Relaxed structures from a DFT study of HNEtMe adsorbed on bare W(110)

They can include metastable forms and reference structures, such as a clean host or a free molecule. Learned potentials proposed many of the starting structures, and made any amorphous part.

A slab (C3H9NW64), relaxed in r2SCAN+rVV10 with the first 32 atoms held:
77
Lattice="10.9511 0 0 -3.6504 10.3248 0 0 0 28" pbc="T T F"
W 0.913 1.291 5
W 3.65 1.291 5
W 6.388 1.291 5
W 9.126 1.291 5
W 0 3.872 5
W 2.738 3.872 5
W 5.476 3.872 5
W 8.213 3.872 5
W -0.913 6.453 5
W 1.825 6.453 5
W 4.563 6.453 5
W 7.301 6.453 5
W -1.825 9.034 5
W 0.913 9.034 5
W 3.65 9.034 5
W 6.388 9.034 5
W 0 0 7.235
W 2.738 0 7.235
W 5.476 0 7.235
W 8.213 0 7.235
W -0.913 2.581 7.235
W 1.825 2.581 7.235
W 4.563 2.581 7.235
W 7.301 2.581 7.235
W -1.825 5.162 7.235
W 0.913 5.162 7.235
W 3.65 5.162 7.235
W 6.388 5.162 7.235
W -2.738 7.744 7.235
W 0 7.744 7.235
W 2.738 7.744 7.235
W 5.476 7.744 7.235
W 0.913 1.29 9.478
W 3.652 1.288 9.475
W 6.389 1.292 9.476
W 9.126 1.292 9.481
W -0.002 3.873 9.475
W 2.737 3.871 9.475
W 5.461 3.881 9.485
W 8.213 3.871 9.474
W 1.839 6.443 9.486
W -0.911 6.454 9.473
W 4.563 6.454 9.476
W 7.303 6.454 9.473
W -1.824 9.035 9.479
W 0.913 9.033 9.474
W 3.649 9.035 9.477
W 6.389 9.035 9.479
W 5.476 0 11.643
W 8.213 0.004 11.646
W 1.817 2.567 11.623
W 4.562 2.569 11.626
W 7.3 2.584 11.643
W 10.033 2.579 11.643
W 0.905 5.153 11.631
W 6.406 5.175 11.618
W 9.125 5.162 11.638
W -2.733 7.744 11.645
W 0 7.747 11.636
W 2.743 7.759 11.627
W 5.486 7.754 11.631
W -0.913 10.321 11.643
W 7.3 10.323 11.649
W 3.644 5.162 11.781
H 1.014 5.206 14.142
N 3.761 5.209 14.098
H 4.676 5.663 14.11
H 2.798 7.06 14.287
H 4.765 3.382 14.372
H 3.017 3.311 14.648
C 3.91 3.915 14.795
C 2.853 6.121 14.853
C 1.472 5.555 15.079
H 0.818 6.33 15.479
H 1.475 4.711 15.769
H 3.323 6.349 15.818
H 4.079 4.07 15.867

A slab (C3H9NW64), relaxed in r2SCAN+rVV10 with the first 32 atoms held:
77
Lattice="10.9511 0 0 -3.6504 10.3248 0 0 0 28" pbc="T T F"
W 0.913 1.291 5
W 3.65 1.291 5
W 6.388 1.291 5
W 9.126 1.291 5
W 0 3.872 5
W 2.738 3.872 5
W 5.476 3.872 5
W 8.213 3.872 5
W -0.913 6.453 5
W 1.825 6.453 5
W 4.563 6.453 5
W 7.301 6.453 5
W -1.825 9.034 5
W 0.913 9.034 5
W 3.65 9.034 5
W 6.388 9.034 5
W 0 0 7.235
W 2.738 0 7.235
W 5.476 0 7.235
W 8.213 0 7.235
W -0.913 2.581 7.235
W 1.825 2.581 7.235
W 4.563 2.581 7.235
W 7.301 2.581 7.235
W -1.825 5.162 7.235
W 0.913 5.162 7.235
W 3.65 5.162 7.235
W 6.388 5.162 7.235
W -2.738 7.744 7.235
W 0 7.744 7.235
W 2.738 7.744 7.235
W 5.476 7.744 7.235
W 0.912 1.289 9.481
W 3.65 1.289 9.475
W 6.387 1.292 9.474
W 9.126 1.291 9.478
W 0 3.87 9.479
W 2.738 3.869 9.475
W 5.477 3.872 9.473
W 8.213 3.873 9.48
W -0.914 6.453 9.476
W 1.823 6.452 9.475
W 4.55 6.464 9.485
W 7.299 6.453 9.476
W -1.824 9.034 9.474
W 0.927 9.024 9.484
W 3.65 9.035 9.475
W 6.391 9.034 9.476
W 0.005 0.004 11.642
W 5.486 0.01 11.627
W 8.22 0.016 11.623
W -0.911 2.583 11.649
W 1.825 2.577 11.647
W 4.564 2.579 11.643
W 7.298 2.587 11.644
W 0.907 5.15 11.633
W 3.644 5.137 11.615
W 6.384 5.16 11.643
W 9.123 5.162 11.644
W -2.735 7.744 11.642
W -0.008 7.734 11.627
W 5.491 7.746 11.63
W -0.909 10.323 11.64
W 2.732 7.753 11.775
H 4.964 7.619 14.018
N 2.871 7.622 14.074
H 2.789 6.608 14.167
H 0.802 7.816 14.42
H 4.232 9.103 14.638
C 4.171 8.013 14.675
H 1.741 9.296 14.665
C 1.736 8.216 14.816
H 1.797 7.988 15.883
H 4.312 6.378 16.084
C 4.413 7.466 16.071
H 5.433 7.707 16.374
H 3.738 7.891 16.814

A slab (C3H9NW64), relaxed in r2SCAN+rVV10 with the first 32 atoms held:
77
Lattice="10.9511 0 0 -3.6504 10.3248 0 0 0 28" pbc="T T F"
W 0.913 1.291 5
W 3.65 1.291 5
W 6.388 1.291 5
W 9.126 1.291 5
W 0 3.872 5
W 2.738 3.872 5
W 5.476 3.872 5
W 8.213 3.872 5
W -0.913 6.453 5
W 1.825 6.453 5
W 4.563 6.453 5
W 7.301 6.453 5
W -1.825 9.034 5
W 0.913 9.034 5
W 3.65 9.034 5
W 6.388 9.034 5
W 0 0 7.235
W 2.738 0 7.235
W 5.476 0 7.235
W 8.213 0 7.235
W -0.913 2.581 7.235
W 1.825 2.581 7.235
W 4.563 2.581 7.235
W 7.301 2.581 7.235
W -1.825 5.162 7.235
W 0.913 5.162 7.235
W 3.65 5.162 7.235
W 6.388 5.162 7.235
W -2.738 7.744 7.235
W 0 7.744 7.235
W 2.738 7.744 7.235
W 5.476 7.744 7.235
W 0.913 1.29 9.479
W 3.652 1.288 9.476
W 6.389 1.291 9.473
W 9.126 1.292 9.48
W -0.003 3.871 9.474
W 2.737 3.87 9.473
W 5.461 3.882 9.484
W 8.212 3.872 9.474
W 1.839 6.442 9.485
W -0.911 6.453 9.476
W 4.563 6.453 9.476
W 7.303 6.452 9.477
W -1.824 9.033 9.481
W 0.912 9.033 9.475
W 3.65 9.037 9.474
W 6.388 9.035 9.478
W -0.001 -0.001 11.649
W 5.476 0 11.643
W 8.212 0.004 11.645
W 1.819 2.57 11.627
W 4.555 2.566 11.621
W 7.298 2.579 11.638
W 10.035 2.58 11.642
W -1.823 5.163 11.642
W 0.902 5.157 11.626
W 6.401 5.17 11.63
W -2.733 7.746 11.645
W 0.004 7.743 11.646
W 2.745 7.763 11.621
W 5.482 7.761 11.626
W -0.911 10.319 11.645
W 3.651 5.156 11.777
N 3.717 5.255 14.083
H 5.808 5.305 14.08
H 3.638 6.27 14.171
H 1.643 5.037 14.381
H 5.102 3.791 14.643
H 2.601 3.574 14.669
C 5.012 4.877 14.71
C 2.574 4.656 14.805
H 2.602 4.901 15.869
C 5.202 5.387 16.128
H 5.065 6.47 16.174
H 6.221 5.167 16.448
H 4.524 4.917 16.84

A slab (C3H9NW64), relaxed in r2SCAN+rVV10 with the first 32 atoms held:
77
Lattice="10.9511 0 0 -3.6504 10.3248 0 0 0 28" pbc="T T F"
W 0.913 1.291 5
W 3.65 1.291 5
W 6.388 1.291 5
W 9.126 1.291 5
W 0 3.872 5
W 2.738 3.872 5
W 5.476 3.872 5
W 8.213 3.872 5
W -0.913 6.453 5
W 1.825 6.453 5
W 4.563 6.453 5
W 7.301 6.453 5
W -1.825 9.034 5
W 0.913 9.034 5
W 3.65 9.034 5
W 6.388 9.034 5
W 0 0 7.235
W 2.738 0 7.235
W 5.476 0 7.235
W 8.213 0 7.235
W -0.913 2.581 7.235
W 1.825 2.581 7.235
W 4.563 2.581 7.235
W 7.301 2.581 7.235
W -1.825 5.162 7.235
W 0.913 5.162 7.235
W 3.65 5.162 7.235
W 6.388 5.162 7.235
W -2.738 7.744 7.235
W 0 7.744 7.235
W 2.738 7.744 7.235
W 5.476 7.744 7.235
W 0.913 1.289 9.476
W 3.649 1.293 9.476
W 6.389 1.291 9.478
W 9.127 1.29 9.48
W 0 3.871 9.476
W 2.738 3.873 9.474
W 5.474 3.871 9.481
W 8.212 3.871 9.479
W -0.913 6.45 9.475
W 1.811 6.463 9.484
W 4.562 6.452 9.475
W 7.298 6.452 9.475
W -1.811 9.025 9.485
W 0.914 9.034 9.475
W 3.653 9.033 9.474
W 6.388 9.035 9.473
W 2.735 0.016 11.63
W 5.489 0.012 11.622
W 8.22 0 11.644
W -0.912 2.578 11.644
W 1.824 2.584 11.642
W 4.566 2.588 11.642
W 7.302 2.584 11.649
W 0.907 5.153 11.627
W 3.648 5.165 11.64
W 6.384 5.161 11.647
W 9.117 5.153 11.633
W 5.473 7.744 11.643
W 8.192 7.729 11.615
W 2.744 7.757 11.626
W 7.3 10.32 11.643
W 0.012 7.741 11.775
H -0.889 9.795 14.005
N -0.15 7.836 14.074
H -1.069 7.4 14.174
H 0.766 5.972 14.434
H 0.757 9.633 14.632
H 1.819 7.377 14.653
C -0.242 9.194 14.668
C 0.812 6.992 14.818
H 0.587 6.982 15.887
H -1.83 8.764 16.071
C -0.845 9.237 16.061
H -0.974 10.278 16.359
H -0.215 8.754 16.808

A slab (C3H9NW64), relaxed in rev-vdW-DF2 with the first 32 atoms held:
77
Lattice="10.9873 0 0 -3.6624 10.3589 0 0 0 28.0924" pbc="T T F"
W 0.916 1.295 5.016
W 3.662 1.295 5.016
W 6.409 1.295 5.016
W 9.156 1.295 5.016
W 0 3.885 5.016
W 2.747 3.885 5.016
W 5.494 3.885 5.016
W 8.24 3.885 5.016
W -0.916 6.474 5.016
W 1.831 6.474 5.016
W 4.578 6.474 5.016
W 7.325 6.474 5.016
W -1.831 9.064 5.016
W 0.916 9.064 5.016
W 3.662 9.064 5.016
W 6.409 9.064 5.016
W 0 0 7.259
W 2.747 0 7.259
W 5.494 0 7.259
W 8.24 0 7.259
W -0.916 2.59 7.259
W 1.831 2.59 7.259
W 4.578 2.59 7.259
W 7.325 2.59 7.259
W -1.831 5.179 7.259
W 0.916 5.179 7.259
W 3.662 5.179 7.259
W 6.409 5.179 7.259
W -2.747 7.77 7.259
W 0 7.77 7.259
W 2.747 7.77 7.259
W 5.494 7.77 7.259
W 0.916 1.294 9.505
W 3.663 1.292 9.502
W 6.41 1.296 9.502
W 9.156 1.296 9.508
W -0.002 3.884 9.503
W 2.746 3.884 9.503
W 5.478 3.894 9.511
W 8.24 3.884 9.501
W -0.914 6.475 9.5
W 1.846 6.464 9.512
W 4.578 6.474 9.505
W 7.328 6.476 9.501
W -1.83 9.065 9.506
W 0.916 9.063 9.501
W 3.662 9.066 9.504
W 6.409 9.064 9.505
W 5.495 -0.001 11.674
W 8.24 0.004 11.678
W 1.822 2.574 11.659
W 4.576 2.576 11.656
W 7.323 2.594 11.674
W 10.066 2.588 11.676
W -1.831 5.179 11.67
W 0.909 5.168 11.662
W 6.428 5.193 11.652
W -2.742 7.769 11.677
W 0.001 7.772 11.667
W 2.754 7.785 11.66
W 5.506 7.78 11.666
W -0.915 10.355 11.676
W 7.324 10.357 11.681
W 3.654 5.178 11.807
N 3.796 5.236 14.134
H 4.729 5.678 14.12
H 1.021 5.342 14.203
H 2.876 7.117 14.315
H 4.779 3.385 14.403
H 3.023 3.345 14.713
C 3.935 3.94 14.841
C 2.916 6.177 14.895
C 1.519 5.649 15.144
H 0.899 6.442 15.585
H 1.507 4.783 15.821
H 4.129 4.1 15.917
H 3.408 6.406 15.858

A slab (C3H9NW64), relaxed in vdW-DF2 with the first 32 atoms held:
77
Lattice="11.2424 0 0 -3.7475 10.5994 0 0 0 28.7448" pbc="T T F"
W 0.937 1.325 5.133
W 3.747 1.325 5.133
W 6.558 1.325 5.133
W 9.369 1.325 5.133
W 0 3.975 5.133
W 2.811 3.975 5.133
W 5.622 3.975 5.133
W 8.431 3.975 5.133
W -0.937 6.625 5.133
W 1.873 6.625 5.133
W 4.684 6.625 5.133
W 7.495 6.625 5.133
W -1.874 9.274 5.133
W 0.937 9.274 5.133
W 3.747 9.274 5.133
W 6.558 9.274 5.133
W 0 0 7.428
W 2.811 0 7.428
W 5.622 0 7.428
W 8.431 0 7.428
W -0.937 2.65 7.428
W 1.873 2.65 7.428
W 4.684 2.65 7.428
W 7.495 2.65 7.428
W -1.874 5.299 7.428
W 0.937 5.299 7.428
W 3.747 5.299 7.428
W 6.558 5.299 7.428
W -2.811 7.95 7.428
W 0 7.95 7.428
W 2.811 7.95 7.428
W 5.622 7.95 7.428
W 0.937 1.325 9.729
W 3.748 1.322 9.726
W 6.559 1.326 9.725
W 9.369 1.325 9.732
W -0.002 3.975 9.727
W 2.811 3.976 9.73
W 5.604 3.986 9.737
W 8.431 3.974 9.725
W -0.936 6.626 9.724
W 1.891 6.612 9.738
W 4.683 6.622 9.733
W 7.498 6.626 9.726
W -1.873 9.275 9.731
W 0.937 9.273 9.725
W 3.747 9.277 9.728
W 6.558 9.274 9.73
W 5.622 0 11.948
W 1.864 2.634 11.937
W 4.68 2.634 11.928
W 7.493 2.654 11.949
W -1.874 5.3 11.946
W 0.929 5.287 11.934
W 6.578 5.315 11.928
W 0.002 7.95 11.943
W 2.819 7.968 11.932
W 5.634 7.962 11.942
W 8.432 0.005 11.952
W 10.3 2.649 11.951
W -2.806 7.95 11.953
W -0.937 10.595 11.951
W 7.494 10.598 11.957
W 3.736 5.3 12.103
H 4.845 5.782 14.534
N 3.914 5.361 14.555
H 1.121 5.538 14.736
H 4.875 3.489 14.833
H 3.021 7.261 14.777
H 3.138 3.473 15.175
C 4.054 4.051 15.278
C 3.06 6.333 15.352
C 1.647 5.828 15.651
H 1.073 6.631 16.117
H 4.266 4.216 16.34
H 1.648 4.973 16.328
H 3.583 6.548 16.293
